Relaxed crystal structures

LiZr36 (P-6m2), no spin, relaxed in r2SCAN:
{"group": "P-6m2", "cell": {"a": 9.846, "c": 10.252}, "sites": [["Li", "1a", 0, 0, 0], ["Zr", "3j", 0.1349, 0.8651, 0], ["Zr", "3j", 0.4408, 0.5592, 0], ["Zr", "3j", 0.7776, 0.2224, 0], ["Zr", "3k", 0.1085, 0.8915, 0.5], ["Zr", "3k", 0.4465, 0.5535, 0.5], ["Zr", "3k", 0.7783, 0.2217, 0.5], ["Zr", "6n", 0.2239, 0.7761, 0.2558], ["Zr", "6n", 0.5558, 0.4442, 0.2485], ["Zr", "6n", 0.8893, 0.1107, 0.2478]]}

Zr36Be (C2), no spin, relaxed in r2SCAN:
{"group": "C2", "cell": {"a": 16.898, "b": 9.756, "c": 10.408, "beta": 90.71}, "sites": [["Zr", "4c", 0.0538, 0, 0.3688], ["Zr", "4c", 0.0542, 0.3321, 0.3747], ["Zr", "4c", 0.0553, 0.6653, 0.3732], ["Zr", "4c", 0.0557, 0.3418, 0.8741], ["Zr", "4c", 0.0584, 0.0102, 0.871], ["Zr", "4c", 0.07, 0.6878, 0.842], ["Zr", "4c", 0.1019, 0.8232, 0.1115], ["Zr", "4c", 0.1107, 0.166, 0.1259], ["Zr", "4c", 0.1117, 0.1703, 0.6212], ["Zr", "4c", 0.1142, 0.8458, 0.6116], ["Zr", "4c", 0.1146, 0.4963, 0.6235], ["Zr", "4c", 0.1168, 0.4962, 0.1365], ["Zr", "4c", 0.2185, 0.8387, 0.3672], ["Zr", "4c", 0.2234, 0.1757, 0.3725], ["Zr", "4c", 0.2227, 0.1763, 0.873], ["Zr", "4c", 0.2225, 0.8476, 0.871], ["Zr", "4c", 0.2236, 0.505, 0.381], ["Zr", "4c", 0.2258, 0.5074, 0.876], ["Be", "2a", 0, 0.5572, 0]]}
